Relaxed point defects in BiAl3Te6 (P-31c)

Each is one defect in a periodic cell, named by the atoms that it adds and removes. Nearby atoms may have rearranged, and its site needn't be the most stable one. Unless it was free, the lattice is the bulk crystal's, which may come from another functional.

One Te vacancy (Al18Bi6Te35, charge +2), relaxed in r2SCAN:
59
Lattice="12.6041 0 -6.6204 -6.302 10.9154 -6.6204 6.302 10.9154 6.6204" pbc="T T T"
Al 9.657 5.433 -8.286
Al -0.061 10.924 -8.346
Al 9.394 15.858 -7.973
Te 11.299 17.073 -6.798
Te 9.046 3.409 -6.683
Te 5.124 6.189 -6.716
Te 2.733 14.413 -6.7
Te 11.118 12.322 -6.638
Te -1.662 12.507 -6.64
Te 10.023 7.41 -6.51
Te 1.363 9.762 -6.505
Te 7.41 15.661 -6.421
Bi 12.566 7.205 -5.063
Al 3.285 5.482 -4.992
Bi -0.032 7.365 -4.96
Al 3.058 16.339 -4.952
Al 9.352 5.298 -4.913
Al 12.632 11.047 -4.937
Al -0.158 11.206 -4.879
Al 9.531 16.435 -4.922
Bi 6.264 18.351 -4.879
Te -1.135 4.822 -3.435
Te 11.432 4.781 -3.354
Te 2.721 7.517 -3.369
Te 11.121 9.46 -3.409
Te 5.146 15.807 -3.369
Te 9.035 18.52 -3.378
Te 4.684 20.593 -3.422
Te 7.784 1.461 -3.281
Te 3.642 3.493 -3.322
Te -1.622 9.622 -3.348
Te 7.555 6.206 -3.227
Te 1.555 12.268 -3.188
Te 14.139 12.308 -3.212
Te -2.75 14.096 -3.178
Te 9.879 14.479 -3.225
Te 1.222 17.014 -3.206
Te 13.881 17.076 -3.149
Bi 6.356 3.816 -1.768
Al 2.946 5.504 -1.724
Al 12.607 10.78 -1.669
Bi 12.578 14.596 -1.653
Al 9.632 5.583 -1.619
Al -0.027 10.772 -1.614
Bi 0.179 14.496 -1.626
Al 3.314 16.502 -1.638
Al 9.335 16.565 -1.65
Te 10.997 12.297 -0.184
Te 2.799 14.392 -0.051
Te 1.151 4.547 -0.041
Te 4.964 5.982 0.011
Te 9.869 7.534 0.109
Te 1.521 9.513 0.098
Te 14.139 9.622 0.108
Te 7.494 15.852 0.075
Te 3.551 18.452 0.097
Al 3.523 4.066 0.994
Al 12.548 11.161 1.584
Al 3.048 16.368 1.677

One Te vacancy (Al18Bi6Te35), relaxed in r2SCAN:
59
Lattice="12.6041 0 -6.6204 -6.302 10.9154 -6.6204 6.302 10.9154 6.6204" pbc="T T T"
Te 9.649 14.197 -9.682
Al 8.745 16.583 -8.704
Al 0.003 10.915 -8.321
Al 9.554 5.686 -8.242
Te 10.909 17.295 -7.198
Te 5.073 6.145 -6.754
Te 9.011 3.531 -6.734
Te 2.77 14.409 -6.701
Te -1.606 12.446 -6.579
Te 7.253 15.827 -6.571
Te 10.075 7.511 -6.508
Te 1.403 9.735 -6.476
Te 11.179 12.133 -6.544
Al 9.437 16.49 -5.173
Al 3.265 5.4 -5.009
Al 9.459 5.479 -5.036
Bi -0.062 7.288 -4.943
Al 12.832 10.878 -4.92
Al 2.999 16.339 -4.933
Bi 6.239 18.285 -4.941
Al -0.107 11.152 -4.815
Bi 13.359 6.846 -4.326
Te 11.45 4.732 -3.359
Te -1.24 4.881 -3.397
Te 2.693 7.41 -3.351
Te 9.913 14.538 -3.442
Te 8.98 18.467 -3.426
Te 4.691 20.659 -3.371
Te 7.837 1.461 -3.27
Te 3.665 3.451 -3.287
Te 11.481 9.222 -3.304
Te -1.486 9.525 -3.257
Te 5.065 15.803 -3.344
Te 7.61 6.17 -3.241
Te 14.227 12.304 -3.19
Te 1.126 16.989 -3.219
Te 13.774 17.121 -3.22
Te 1.439 12.402 -3.129
Bi 6.414 3.8 -1.768
Bi 12.615 14.624 -1.746
Al 9.313 16.489 -1.735
Al 2.978 5.443 -1.647
Al 9.658 5.593 -1.607
Al 12.711 10.791 -1.627
Bi -0.206 14.588 -1.566
Al 3.198 16.473 -1.624
Al 0.147 10.688 -1.502
Te 11.061 12.309 -0.197
Te 2.59 14.428 -0.037
Te 7.504 15.753 0.036
Te 1.247 4.466 0.083
Te 5.004 5.911 0.067
Te 9.808 7.539 0.123
Te 1.793 9.492 0.132
Te 3.535 18.442 0.091
Te 14.18 9.62 0.192
Al 3.619 3.92 1.066
Al 12.553 11.167 1.625
Al 2.974 16.367 1.671

One Te vacancy (Al18Bi6Te35, charge -2), relaxed in r2SCAN:
59
Lattice="12.6041 0 -6.6204 -6.302 10.9154 -6.6204 6.302 10.9154 6.6204" pbc="T T T"
Al 9.719 16.968 -8.434
Al 9.521 5.599 -8.271
Al -0.08 10.846 -8.25
Te 8.985 3.464 -6.731
Te 5.09 6.07 -6.683
Te 11.135 12.128 -6.671
Te 2.72 14.377 -6.683
Te 7.732 16.11 -6.742
Te 9.786 7.49 -6.554
Te 1.464 9.548 -6.568
Te -1.568 12.32 -6.627
Te 11.707 17.029 -6.617
Al 9.375 5.426 -5.003
Bi 13.153 6.773 -5.034
Bi -0.055 7.223 -4.972
Al 3.077 16.329 -4.981
Al 9.716 16.425 -5.025
Bi 6.408 18.263 -5.004
Al 3.257 5.339 -4.944
Al 12.675 10.859 -4.936
Al -0.026 11.028 -4.947
Te -1.317 4.818 -3.466
Te 11.412 4.671 -3.435
Te 2.632 7.366 -3.362
Te -1.516 9.48 -3.365
Te 5.151 15.773 -3.422
Te 9.12 18.438 -3.373
Te 4.727 20.534 -3.396
Te 11.256 9.352 -3.336
Te 9.847 14.427 -3.32
Te 1.187 16.946 -3.278
Te 13.748 16.995 -3.275
Te 7.714 1.52 -3.17
Te 3.58 3.424 -3.181
Te 7.542 6.105 -3.196
Te 1.526 12.211 -3.212
Te 14.133 12.263 -3.234
Te -2.83 14.392 -3.175
Al 9.647 5.493 -1.689
Al 12.571 10.783 -1.652
Bi -0.155 14.469 -1.723
Bi 12.599 14.548 -1.701
Al 3.258 16.397 -1.693
Al 9.338 16.448 -1.675
Al 0.081 10.64 -1.609
Bi 6.216 3.776 -1.515
Al 2.775 5.406 -1.547
Te 0.74 4.532 -0.274
Te 2.74 14.315 -0.151
Te 11.024 12.32 -0.104
Te 9.975 7.458 0.035
Te 3.518 18.369 0.021
Te 4.728 6.159 0.085
Te 1.663 9.432 0.1
Te 7.515 15.684 0.059
Te 14.157 9.701 0.164
Al 2.943 16.263 1.567
Al 12.538 11.167 1.693
Al 3.162 5.868 2.272

One Te vacancy (Al18Bi6Te35, charge -1, atomic moments summing to 0.5 μB), relaxed in r2SCAN:
59
Lattice="12.6041 0 -6.6204 -6.302 10.9154 -6.6204 6.302 10.9154 6.6204" pbc="T T T"
Al 9.385 16.539 -8.574
Al 9.513 5.602 -8.262
Al -0.052 10.825 -8.26
Te 11.429 17.059 -6.853
Te 8.981 3.485 -6.708
Te 5.081 6.107 -6.71
Te 11.146 12.18 -6.676
Te 2.744 14.373 -6.687
Te 7.544 15.931 -6.695
Te 1.49 9.548 -6.558
Te -1.542 12.311 -6.648
Te 9.9 7.483 -6.54
Al 9.611 16.39 -5.088
Al 3.268 5.374 -4.951
Al 9.38 5.437 -4.982
Bi -0.033 7.249 -4.965
Al 3.077 16.319 -4.972
Bi 6.352 18.27 -4.999
Bi 13.014 7.069 -4.881
Al 12.691 10.948 -4.942
Al -0.001 11.045 -4.945
Te -1.258 4.831 -3.39
Te 11.433 4.763 -3.4
Te 11.234 9.415 -3.359
Te -1.509 9.511 -3.367
Te 5.153 15.777 -3.4
Te 9.087 18.422 -3.429
Te 4.735 20.523 -3.403
Te 2.67 7.412 -3.35
Te 9.861 14.436 -3.336
Te 1.206 16.963 -3.26
Te 13.753 17.019 -3.281
Te 7.731 1.5 -3.19
Te 3.581 3.462 -3.176
Te 7.539 6.119 -3.195
Te 1.564 12.218 -3.205
Te 14.156 12.293 -3.216
Te -2.763 14.169 -3.218
Al 9.63 5.522 -1.662
Bi -0.066 14.49 -1.7
Bi 12.588 14.576 -1.699
Al 3.276 16.418 -1.673
Al 9.328 16.462 -1.698
Al 2.913 5.484 -1.559
Al 0.079 10.672 -1.613
Al 12.603 10.8 -1.645
Bi 6.256 3.753 -1.535
Te 11.025 12.316 -0.122
Te 2.72 14.344 -0.105
Te 1.066 4.607 0.062
Te 4.841 6.146 0.131
Te 9.917 7.48 0.066
Te 1.671 9.491 0.116
Te 14.163 9.675 0.148
Te 7.522 15.709 0.065
Te 3.551 18.372 0.058
Al 2.99 16.283 1.627
Al 12.546 11.158 1.671
Al 2.969 5.422 1.928

One Te vacancy (Al18Bi6Te35, charge +1, atomic moments summing to 0.4 μB), relaxed in r2SCAN:
59
Lattice="12.6041 0 -6.6204 -6.302 10.9154 -6.6204 6.302 10.9154 6.6204" pbc="T T T"
Te 7.659 6.234 -9.684
Al 8.956 16.498 -8.48
Al -0.063 10.933 -8.337
Al 9.753 5.467 -8.231
Te 11.073 17.253 -7.043
Te 9.062 3.413 -6.684
Te 5.108 6.162 -6.743
Te 2.738 14.388 -6.682
Te 11.107 12.196 -6.593
Te -1.627 12.498 -6.585
Te 1.362 9.755 -6.502
Te 7.322 15.818 -6.505
Te 10.321 7.327 -6.415
Al 9.491 16.501 -5.082
Al 3.279 5.429 -5.019
Bi -0.036 7.318 -4.986
Al 9.466 5.287 -4.909
Al 12.705 10.953 -4.925
Al 3.008 16.325 -4.93
Bi 6.231 18.306 -4.9
Bi 12.955 7.017 -4.769
Al -0.132 11.175 -4.829
Te -1.128 4.787 -3.463
Te 2.714 7.469 -3.397
Te 11.279 9.335 -3.35
Te 9.958 14.541 -3.378
Te 8.998 18.506 -3.4
Te 4.649 20.662 -3.398
Te 7.796 1.466 -3.272
Te 3.661 3.47 -3.313
Te 11.486 4.68 -3.293
Te -1.56 9.546 -3.31
Te 5.075 15.791 -3.336
Te 7.63 6.176 -3.237
Te 14.184 12.287 -3.212
Te 1.141 16.997 -3.22
Te 1.459 12.345 -3.117
Te -2.935 14.238 -3.107
Bi 6.391 3.813 -1.758
Al 2.968 5.485 -1.716
Al 12.654 10.782 -1.652
Bi 12.63 14.625 -1.7
Al 9.341 16.528 -1.717
Al 9.673 5.556 -1.593
Bi -0.128 14.582 -1.584
Al 3.209 16.473 -1.623
Al 0.027 10.707 -1.55
Te 11.037 12.327 -0.208
Te 1.188 4.509 -0.026
Te 4.965 5.967 0.024
Te 2.593 14.434 -0.01
Te 7.514 15.79 0.025
Te 9.825 7.519 0.123
Te 1.623 9.451 0.131
Te 3.54 18.438 0.095
Te 14.135 9.61 0.158
Al 3.561 4.007 1.023
Al 12.531 11.17 1.606
Al 3.03 16.374 1.7

One Te vacancy (Al18Bi6Te35, charge +2), relaxed in HSE06:
59
Lattice="12.6041 0 -6.6204 -6.302 10.9154 -6.6204 6.302 10.9154 6.6204" pbc="T T T"
Al 9.674 5.438 -8.286
Al -0.068 10.933 -8.346
Al 9.4 15.86 -7.978
Te 11.293 17.076 -6.802
Te 9.03 3.427 -6.694
Te 5.124 6.177 -6.734
Te 11.134 12.318 -6.659
Te 2.721 14.428 -6.713
Te -1.646 12.509 -6.627
Te 10.022 7.407 -6.493
Te 1.335 9.767 -6.502
Te 7.424 15.679 -6.408
Bi 12.558 7.202 -5.06
Al 3.291 5.481 -4.996
Bi -0.03 7.368 -4.964
Al 3.053 16.34 -4.953
Al 9.359 5.293 -4.911
Al 12.637 11.052 -4.943
Al -0.16 11.21 -4.872
Al 9.538 16.445 -4.924
Bi 6.264 18.349 -4.875
Te -1.137 4.833 -3.46
Te 11.428 4.786 -3.353
Te 2.702 7.5 -3.378
Te 11.14 9.451 -3.431
Te 5.143 15.821 -3.384
Te 9.015 18.508 -3.378
Te 4.696 20.588 -3.435
Te 7.784 1.467 -3.269
Te 3.662 3.51 -3.319
Te -1.606 9.613 -3.348
Te 7.564 6.186 -3.218
Te 1.545 12.28 -3.175
Te 14.13 12.302 -3.2
Te -2.746 14.096 -3.182
Te 9.892 14.5 -3.22
Te 1.222 16.992 -3.194
Te 13.887 17.063 -3.123
Bi 6.341 3.81 -1.76
Al 2.945 5.503 -1.727
Al 12.609 10.766 -1.671
Bi 12.569 14.589 -1.659
Al 9.643 5.59 -1.614
Al -0.024 10.767 -1.614
Bi 0.159 14.495 -1.623
Al 3.322 16.506 -1.643
Al 9.326 16.566 -1.647
Te 11.023 12.294 -0.191
Te 2.78 14.403 -0.069
Te 1.163 4.562 -0.037
Te 4.964 5.976 -0.01
Te 9.878 7.532 0.121
Te 1.503 9.503 0.1
Te 14.116 9.614 0.126
Te 7.494 15.858 0.088
Te 3.563 18.433 0.113
Al 3.53 4.067 0.991
Al 12.555 11.169 1.59
Al 3.034 16.361 1.68

One Te vacancy (Al18Bi6Te35, charge +1, atomic moments summing to 0.4 μB), relaxed in HSE06:
59
Lattice="12.6041 0 -6.6204 -6.302 10.9154 -6.6204 6.302 10.9154 6.6204" pbc="T T T"
Te 7.662 6.214 -9.658
Al 8.952 16.498 -8.473
Al -0.073 10.937 -8.34
Al 9.769 5.474 -8.229
Te 11.077 17.228 -7.056
Te 5.112 6.152 -6.759
Te 9.043 3.431 -6.698
Te 2.718 14.401 -6.698
Te 11.128 12.205 -6.604
Te -1.616 12.497 -6.58
Te 1.333 9.766 -6.496
Te 7.326 15.825 -6.493
Te 10.318 7.329 -6.401
Al 9.496 16.508 -5.085
Al 3.289 5.431 -5.021
Bi -0.031 7.322 -4.985
Al 9.473 5.283 -4.91
Al 12.706 10.959 -4.926
Al 2.999 16.321 -4.932
Bi 6.243 18.294 -4.903
Bi 12.919 7.017 -4.783
Al -0.137 11.184 -4.821
Te -1.132 4.804 -3.483
Te 2.7 7.449 -3.397
Te 11.292 9.328 -3.37
Te 9.974 14.564 -3.371
Te 5.068 15.807 -3.351
Te 8.989 18.498 -3.408
Te 4.662 20.651 -3.414
Te 7.794 1.468 -3.262
Te 3.675 3.486 -3.308
Te 11.493 4.701 -3.29
Te -1.543 9.533 -3.314
Te 7.631 6.145 -3.23
Te 14.17 12.288 -3.201
Te 1.139 16.977 -3.209
Te 1.451 12.352 -3.104
Te -2.91 14.26 -3.106
Bi 6.37 3.805 -1.755
Al 2.968 5.48 -1.714
Al 12.656 10.769 -1.653
Bi 12.623 14.616 -1.701
Al 9.337 16.536 -1.715
Al 9.68 5.559 -1.591
Al 0.026 10.706 -1.553
Bi -0.12 14.573 -1.593
Al 3.213 16.48 -1.626
Te 11.065 12.327 -0.214
Te 1.199 4.526 -0.011
Te 4.965 5.961 0.013
Te 2.577 14.449 -0.025
Te 7.52 15.804 0.037
Te 9.847 7.507 0.134
Te 1.594 9.441 0.133
Te 3.553 18.424 0.11
Te 14.112 9.602 0.178
Al 3.572 4.004 1.019
Al 12.534 11.176 1.612
Al 3.016 16.371 1.702

One Te vacancy (Al18Bi6Te35), relaxed in HSE06:
59
Lattice="12.6041 0 -6.6204 -6.302 10.9154 -6.6204 6.302 10.9154 6.6204" pbc="T T T"
Te 9.679 14.225 -9.68
Al 8.727 16.579 -8.701
Al -0.006 10.92 -8.326
Al 9.558 5.69 -8.242
Te 10.891 17.26 -7.211
Te 5.072 6.137 -6.777
Te 8.999 3.539 -6.749
Te 2.748 14.422 -6.717
Te 11.196 12.138 -6.558
Te -1.594 12.439 -6.577
Te 7.256 15.833 -6.563
Te 10.073 7.506 -6.504
Te 1.378 9.75 -6.474
Al 9.435 16.489 -5.167
Al 3.273 5.403 -5.015
Al 9.461 5.478 -5.041
Bi -0.058 7.296 -4.941
Al 12.838 10.882 -4.924
Al 2.993 16.337 -4.936
Bi 6.252 18.278 -4.941
Al -0.108 11.159 -4.809
Bi 13.338 6.845 -4.312
Te 11.456 4.76 -3.357
Te -1.25 4.897 -3.412
Te 2.677 7.389 -3.353
Te 9.931 14.555 -3.432
Te 5.061 15.823 -3.357
Te 8.973 18.46 -3.435
Te 4.697 20.656 -3.383
Te 7.831 1.467 -3.265
Te 3.681 3.472 -3.286
Te 11.509 9.212 -3.312
Te -1.475 9.521 -3.256
Te 7.617 6.143 -3.231
Te 14.207 12.307 -3.177
Te 1.124 16.966 -3.217
Te 13.772 17.098 -3.205
Te 1.429 12.414 -3.117
Bi 6.39 3.796 -1.763
Bi 12.61 14.617 -1.742
Al 9.306 16.493 -1.736
Al 2.975 5.438 -1.643
Al 9.666 5.599 -1.602
Al 12.712 10.783 -1.621
Bi -0.191 14.574 -1.58
Al 3.199 16.477 -1.628
Al 0.151 10.69 -1.507
Te 11.084 12.31 -0.195
Te 2.582 14.437 -0.053
Te 7.509 15.763 0.044
Te 1.269 4.482 0.115
Te 5 5.907 0.059
Te 9.823 7.534 0.133
Te 1.778 9.5 0.125
Te 3.549 18.427 0.104
Te 14.162 9.61 0.212
Al 3.64 3.911 1.059
Al 12.556 11.168 1.63
Al 2.959 16.36 1.669

One Te vacancy (Al18Bi6Te35, charge -1, atomic moments summing to 0.5 μB), relaxed in HSE06:
59
Lattice="12.6041 0 -6.6204 -6.302 10.9154 -6.6204 6.302 10.9154 6.6204" pbc="T T T"
Al 9.386 16.522 -8.569
Al 9.511 5.611 -8.261
Al -0.051 10.823 -8.261
Te 11.424 17.046 -6.863
Te 8.966 3.497 -6.721
Te 5.079 6.098 -6.723
Te 11.169 12.185 -6.685
Te 2.726 14.385 -6.703
Te 7.541 15.936 -6.697
Te 1.471 9.546 -6.558
Te -1.517 12.315 -6.647
Te 9.887 7.481 -6.537
Al 9.606 16.39 -5.091
Al 3.272 5.377 -4.956
Al 9.371 5.444 -4.987
Bi -0.029 7.254 -4.963
Al 3.072 16.315 -4.973
Bi 6.357 18.261 -5.002
Bi 13.005 7.076 -4.896
Al 12.695 10.948 -4.938
Al 0.004 11.043 -4.94
Te 11.429 4.784 -3.417
Te -1.262 4.853 -3.394
Te 2.652 7.393 -3.352
Te 11.252 9.41 -3.365
Te -1.497 9.507 -3.369
Te 5.148 15.792 -3.411
Te 9.074 18.406 -3.435
Te 4.756 20.519 -3.416
Te 9.877 14.453 -3.333
Te 1.209 16.949 -3.251
Te 13.75 16.995 -3.274
Te 7.731 1.503 -3.174
Te 3.595 3.483 -3.17
Te 7.541 6.094 -3.182
Te 1.546 12.232 -3.193
Te 14.148 12.299 -3.208
Te -2.749 14.17 -3.218
Al 9.638 5.526 -1.664
Bi -0.071 14.491 -1.7
Bi 12.589 14.57 -1.696
Al 3.28 16.422 -1.674
Al 9.324 16.461 -1.697
Al 2.923 5.487 -1.551
Al 0.083 10.668 -1.613
Al 12.602 10.799 -1.647
Bi 6.251 3.744 -1.545
Te 11.05 12.321 -0.122
Te 2.702 14.359 -0.117
Te 1.073 4.63 0.078
Te 4.843 6.126 0.145
Te 9.93 7.47 0.075
Te 1.659 9.492 0.119
Te 7.525 15.719 0.072
Te 3.564 18.359 0.072
Te 14.134 9.664 0.161
Al 2.983 16.279 1.629
Al 12.551 11.168 1.675
Al 2.973 5.42 1.936

One Te vacancy (Al18Bi6Te35, charge -2), relaxed in HSE06:
59
Lattice="12.6041 0 -6.6204 -6.302 10.9154 -6.6204 6.302 10.9154 6.6204" pbc="T T T"
Al 9.738 16.952 -8.431
Al 9.503 5.608 -8.269
Al -0.082 10.843 -8.252
Te 7.74 16.116 -6.759
Te 8.978 3.469 -6.742
Te 5.089 6.065 -6.697
Te 11.164 12.134 -6.686
Te 2.707 14.386 -6.7
Te 1.448 9.55 -6.568
Te -1.542 12.327 -6.629
Te 11.706 17.008 -6.608
Te 9.818 7.474 -6.542
Bi 13.131 6.764 -5.073
Al 3.261 5.344 -4.951
Al 9.366 5.426 -5.007
Bi -0.051 7.229 -4.97
Al 3.071 16.32 -4.982
Al 9.71 16.425 -5.023
Bi 6.417 18.258 -5.004
Al 12.677 10.855 -4.933
Al -0.022 11.027 -4.944
Te 11.4 4.677 -3.451
Te -1.311 4.845 -3.443
Te 2.612 7.341 -3.356
Te -1.506 9.477 -3.368
Te 5.143 15.789 -3.425
Te 9.106 18.425 -3.375
Te 4.739 20.538 -3.407
Te 11.255 9.361 -3.337
Te 9.867 14.443 -3.314
Te 1.187 16.927 -3.272
Te 13.734 16.968 -3.294
Te 7.711 1.524 -3.153
Te 3.601 3.452 -3.175
Te 7.544 6.08 -3.184
Te 1.498 12.233 -3.198
Te 14.126 12.266 -3.224
Te -2.816 14.401 -3.165
Al 9.653 5.496 -1.689
Al 12.564 10.785 -1.655
Bi -0.161 14.479 -1.716
Bi 12.606 14.545 -1.697
Al 3.257 16.398 -1.692
Al 9.337 16.447 -1.674
Al 0.086 10.631 -1.61
Bi 6.213 3.771 -1.523
Al 2.782 5.405 -1.532
Te 0.712 4.547 -0.303
Te 2.73 14.326 -0.157
Te 11.049 12.328 -0.105
Te 9.991 7.443 0.05
Te 3.533 18.355 0.031
Te 4.732 6.158 0.096
Te 1.655 9.433 0.103
Te 7.52 15.693 0.063
Te 14.128 9.696 0.175
Al 2.951 16.258 1.571
Al 12.54 11.18 1.699
Al 3.155 5.869 2.275
